Relaxed structures: P-3m1 HfS2(0001) on 4H SiC(0001)A

3 cells of HfS2(0001) on 4 of SiC(0001)A, with [01-10] along [11-20]; the film is strained by −2.2% and −2.2% in the plane and +1.9% along its normal. The learned potential PET-MAD placed the film on the substrate, for up to three pairs of terminations. DFT then relaxed up to 6 Å on each side of the interface, with the rest of the substrate held and the rest of the film rigid, and the same atoms of each slab alone.

The interface (40 C, 12 Hf, 24 S and 40 Si atoms), relaxed in r2SCAN+rVV10:
116
Lattice="6.1479 0 0 -3.074 5.3243 0 0 0 60.48" pbc="T T F"
C 0.018 0.01 7.186
C 3.049 0.013 7.191
C 1.536 2.64 7.194
Si 1.532 0.888 7.622
Si 4.608 0.702 7.695
Si 0.149 3.639 7.692
Si 2.921 3.638 7.691
C 1.536 0.887 9.61
C 4.61 0.903 9.604
C -0.016 3.542 9.604
C 3.088 3.54 9.603
Si 0.014 0.008 10.188
Si 3.058 0.009 10.189
Si 1.536 2.645 10.189
Si 4.611 2.661 10.198
C 0 0 12.088
C 3.074 0 12.088
C -1.537 2.662 12.088
C 1.537 2.662 12.088
Si 0 1.775 12.719
Si 3.074 1.775 12.719
Si -1.537 4.437 12.719
Si 1.537 4.437 12.719
C 0 1.775 14.611
C 3.074 1.775 14.611
C -1.537 4.437 14.611
C 1.537 4.437 14.611
Si 0 0 15.234
Si 3.074 0 15.234
Si -1.537 2.662 15.234
Si 1.537 2.662 15.234
C 0 0 17.119
C 3.074 0 17.119
C -1.537 2.662 17.119
C 1.537 2.662 17.119
Si 1.537 0.887 17.75
Si 4.611 0.887 17.75
Si 0 3.549 17.75
Si 3.074 3.549 17.75
C 1.537 0.887 19.642
C 4.611 0.887 19.642
C 0 3.549 19.642
C 3.074 3.549 19.642
Si 0 0 20.265
Si 3.074 0 20.265
Si -1.537 2.662 20.265
Si 1.537 2.662 20.265
C 0 0 22.151
C 3.074 0 22.151
C -1.537 2.662 22.151
C 1.537 2.662 22.151
Si 0 1.775 22.781
Si 3.074 1.775 22.781
Si -1.537 4.437 22.781
Si 1.537 4.437 22.781
C 0 1.775 24.673
C 3.074 1.775 24.673
C -1.537 4.437 24.673
C 1.537 4.437 24.673
Si 0 0 25.296
Si 3.074 0 25.296
Si -1.537 2.662 25.296
Si 1.537 2.662 25.296
C 3.072 0.005 27.195
C -1.521 2.669 27.192
C 1.546 2.654 27.189
C 3.062 5.311 27.188
Si 1.515 0.878 27.807
Si 4.611 0.899 27.806
Si 3.083 3.533 27.82
Si 0.027 3.554 27.817
C 1.478 0.86 29.692
C 4.606 0.916 29.721
C 3.093 3.507 29.727
C 0.062 3.567 29.731
Si 3.045 0.036 30.273
Si -1.471 2.696 30.321
Si 3.016 5.27 30.311
Si 1.563 2.61 30.418
C 1.736 2.221 32.227
S 2.603 0.701 32.416
S -1.048 2.956 32.447
S 2.429 4.942 32.397
Hf 0.454 1.299 33.853
Hf 3.107 2.846 33.91
Hf 0.116 4.922 34.42
S 4.443 1.351 35.442
S 1.197 3.038 35.52
S -2.023 4.752 35.453
S 2.245 1.24 38.48
S -0.829 3.014 38.48
S 2.245 4.789 38.48
Hf 0.199 1.24 39.954
Hf 3.273 3.015 39.954
Hf 0.199 4.79 39.954
S 4.295 1.241 41.429
S 1.222 3.016 41.429
S -1.853 4.79 41.429
S 2.245 1.24 44.475
S -0.829 3.014 44.475
S 2.245 4.789 44.475
Hf 0.199 1.24 45.95
Hf 3.273 3.015 45.95
Hf 0.199 4.79 45.95
S 4.295 1.241 47.424
S 1.222 3.016 47.424
S -1.853 4.79 47.424
S 2.243 1.238 50.433
S -0.831 3.013 50.433
S 2.243 4.787 50.433
Hf 0.195 1.232 51.904
Hf 3.269 3.007 51.904
Hf 0.195 4.782 51.904
S 4.294 1.238 53.379
S 1.22 3.013 53.379
S -1.853 4.788 53.379

The strained slab of P-3m1 HfS2(0001) alone (12 Hf and 24 S atoms), relaxed in r2SCAN+rVV10:
36
Lattice="6.1479 0 0 -3.074 5.3243 0 0 0 34.56" pbc="T T F"
S 2.284 1.194 6.858
S -0.787 2.966 6.858
S 2.286 4.744 6.857
Hf 0.239 1.193 8.339
Hf 3.313 2.967 8.329
Hf 0.24 4.743 8.329
S 4.337 1.194 9.803
S 1.265 2.971 9.803
S -1.81 4.742 9.803
S 2.286 1.185 12.804
S -0.788 2.96 12.804
S 2.286 4.735 12.804
Hf 0.24 1.185 14.278
Hf 3.313 2.96 14.278
Hf 0.239 4.735 14.278
S 4.336 1.186 15.753
S 1.262 2.961 15.753
S -1.812 4.736 15.753
S 2.286 1.185 18.8
S -0.788 2.96 18.8
S 2.286 4.735 18.8
Hf 0.24 1.185 20.274
Hf 3.313 2.96 20.274
Hf 0.239 4.735 20.274
S 4.336 1.186 21.748
S 1.262 2.961 21.748
S -1.812 4.736 21.748
S 2.283 1.183 24.757
S -0.791 2.958 24.757
S 2.283 4.733 24.757
Hf 0.236 1.177 26.229
Hf 3.31 2.952 26.229
Hf 0.236 4.727 26.229
S 4.335 1.184 27.703
S 1.261 2.958 27.703
S -1.813 4.733 27.703

The interface (40 C, 12 Hf, 24 S and 40 Si atoms), relaxed in r2SCAN+rVV10:
116
Lattice="6.1479 0 0 -3.074 5.3243 0 0 0 60.48" pbc="T T F"
C 1.532 0.915 7.179
C 0.015 3.538 7.189
C 3.045 3.537 7.184
Si 1.531 2.664 7.609
Si -1.545 2.845 7.684
Si -2.903 5.225 7.693
Si -0.171 5.233 7.686
C 3.09 0.01 9.594
C 6.129 0.01 9.595
C 4.609 2.639 9.595
C 1.536 2.662 9.6
Si 0.011 1.781 10.201
Si 3.061 1.78 10.201
Si -1.537 4.435 10.203
Si 1.536 4.423 10.201
C 0 1.775 12.097
C 3.074 1.775 12.097
C -1.537 4.437 12.097
C 1.537 4.437 12.097
Si 0 0 12.72
Si 3.074 0 12.72
Si -1.537 2.662 12.72
Si 1.537 2.662 12.72
C 0 0 14.606
C 3.074 0 14.606
C -1.537 2.662 14.606
C 1.537 2.662 14.606
Si 1.537 0.887 15.237
Si 4.611 0.887 15.237
Si 0 3.549 15.237
Si 3.074 3.549 15.237
C 1.537 0.887 17.128
C 4.611 0.887 17.128
C 0 3.549 17.128
C 3.074 3.549 17.128
Si 0 0 17.752
Si 3.074 0 17.752
Si -1.537 2.662 17.752
Si 1.537 2.662 17.752
C 0 0 19.637
C 3.074 0 19.637
C -1.537 2.662 19.637
C 1.537 2.662 19.637
Si 0 1.775 20.268
Si 3.074 1.775 20.268
Si -1.537 4.437 20.268
Si 1.537 4.437 20.268
C 0 1.775 22.16
C 3.074 1.775 22.16
C -1.537 4.437 22.16
C 1.537 4.437 22.16
Si 0 0 22.783
Si 3.074 0 22.783
Si -1.537 2.662 22.783
Si 1.537 2.662 22.783
C 0 0 24.669
C 3.074 0 24.669
C -1.537 2.662 24.669
C 1.537 2.662 24.669
Si 1.537 0.887 25.299
Si 4.611 0.887 25.299
Si 0 3.549 25.299
Si 3.074 3.549 25.299
C 1.532 0.903 27.207
C 4.61 0.873 27.214
C -0.005 3.552 27.192
C 3.089 3.552 27.187
Si 4.616 2.649 27.816
Si 1.545 2.694 27.798
Si -3.065 5.315 27.825
Si -0.019 5.32 27.819
C -1.515 2.625 29.726
C 1.552 2.736 29.663
C -3.057 5.319 29.733
C -0.046 5.32 29.739
Si 0.074 1.787 30.34
Si 3.045 1.793 30.268
Si 1.524 4.51 30.334
Si -1.555 4.375 30.351
C 0.506 1.822 32.088
S 2.198 1.865 32.382
S -1.629 3.934 32.54
S 1.435 5.133 32.504
Hf -0.387 1.896 33.968
Hf 2.472 0.211 34.201
Hf 2.465 3.547 34.201
S 0.413 0.076 35.525
S 3.686 1.888 35.534
S 0.425 3.699 35.541
S 4.569 0.105 38.515
S 1.495 1.88 38.515
S -1.579 3.654 38.515
Hf 2.523 0.105 39.989
Hf -0.551 1.88 39.989
Hf 2.523 3.655 39.989
S 0.472 0.106 41.464
S 3.546 1.881 41.464
S 0.472 3.656 41.464
S 4.569 0.105 44.51
S 1.495 1.88 44.51
S -1.579 3.654 44.51
Hf 2.523 0.105 45.985
Hf -0.551 1.88 45.985
Hf 2.523 3.655 45.985
S 0.472 0.106 47.459
S 3.546 1.881 47.459
S 0.472 3.656 47.459
S 4.567 0.103 50.468
S 1.493 1.878 50.468
S -1.581 3.653 50.468
Hf 2.519 0.097 51.939
Hf -0.555 1.872 51.939
Hf 2.519 3.647 51.939
S 0.47 0.104 53.414
S 3.545 1.878 53.414
S 0.471 3.653 53.414

The interface (40 C, 12 Hf, 24 S and 40 Si atoms), relaxed in r2SCAN+rVV10:
116
Lattice="6.1479 0 0 -3.074 5.3243 0 0 0 60.48" pbc="T T F"
Si 3.072 1.773 6.678
C 1.629 0.942 7.606
C 4.512 0.941 7.604
C 3.071 3.441 7.601
C -0.004 3.549 7.739
Si 3.071 5.324 7.95
Si -1.455 2.71 8.298
Si 1.448 2.712 8.296
Si -0.003 5.225 8.298
C 3.073 5.324 10.005
C 3.073 0.009 10.177
C 1.545 2.656 10.175
C 4.6 2.656 10.175
Si -0.001 1.761 10.742
Si -1.55 4.443 10.742
Si 1.548 4.443 10.742
Si 3.073 1.773 10.775
C 0 1.775 12.645
C 3.074 1.775 12.645
C -1.537 4.437 12.645
C 1.537 4.437 12.645
Si 0 0 13.268
Si 3.074 0 13.268
Si -1.537 2.662 13.268
Si 1.537 2.662 13.268
C 0 0 15.154
C 3.074 0 15.154
C -1.537 2.662 15.154
C 1.537 2.662 15.154
Si 1.537 0.887 15.784
Si 4.611 0.887 15.784
Si 0 3.549 15.784
Si 3.074 3.549 15.784
C 1.537 0.887 17.676
C 4.611 0.887 17.676
C 0 3.549 17.676
C 3.074 3.549 17.676
Si 0 0 18.299
Si 3.074 0 18.299
Si -1.537 2.662 18.299
Si 1.537 2.662 18.299
C 0 0 20.185
C 3.074 0 20.185
C -1.537 2.662 20.185
C 1.537 2.662 20.185
Si 0 1.775 20.816
Si 3.074 1.775 20.816
Si -1.537 4.437 20.816
Si 1.537 4.437 20.816
C 0 1.775 22.708
C 3.074 1.775 22.708
C -1.537 4.437 22.708
C 1.537 4.437 22.708
Si 0 0 23.331
Si 3.074 0 23.331
Si -1.537 2.662 23.331
Si 1.537 2.662 23.331
C 0 0 25.216
C 3.074 0 25.216
C -1.537 2.662 25.216
C 1.537 2.662 25.216
Si 1.536 0.888 25.841
Si 4.605 0.886 25.848
Si 0.004 3.545 25.848
Si 3.076 3.555 25.849
C 1.534 0.888 27.71
C 4.582 0.887 27.752
C 0.013 3.526 27.752
C 3.088 3.573 27.752
Si -1.537 2.662 28.349
Si 6.127 0.032 28.383
Si 1.575 2.663 28.382
Si -0.022 5.293 28.379
C 0.023 0.13 30.242
C 1.639 2.572 30.242
C -0.148 5.291 30.242
C -1.534 2.66 30.289
Si 3.128 1.672 30.79
Si 0.07 1.872 30.782
Si -1.669 4.44 30.789
S 3.556 1.025 33.009
S 0.413 2.558 33.009
S -2.419 4.396 33.01
Hf 1.537 4.431 34.42
Hf 1.542 0.884 34.591
Hf 4.612 2.658 34.677
S 5.621 0.806 35.997
S 2.511 2.716 36.002
S -0.428 4.453 36.002
S 3.59 0.882 38.97
S 0.516 2.657 38.97
S -2.558 4.432 38.97
Hf 1.544 0.882 40.444
Hf -1.53 2.657 40.444
Hf 1.544 4.432 40.444
S -0.507 0.883 41.919
S 2.567 2.658 41.919
S -0.507 4.433 41.919
S 3.59 0.882 44.966
S 0.516 2.657 44.966
S -2.558 4.432 44.966
Hf 1.544 0.882 46.44
Hf -1.53 2.657 46.44
Hf 1.544 4.432 46.44
S -0.507 0.883 47.914
S 2.567 2.658 47.914
S -0.507 4.433 47.914
S 3.588 0.88 50.923
S 0.514 2.655 50.923
S 3.588 4.43 50.923
Hf 1.54 0.874 52.395
Hf 4.614 2.649 52.395
Hf 1.54 4.424 52.395
S -0.508 0.881 53.869
S 2.566 2.655 53.869
S -0.509 4.43 53.869
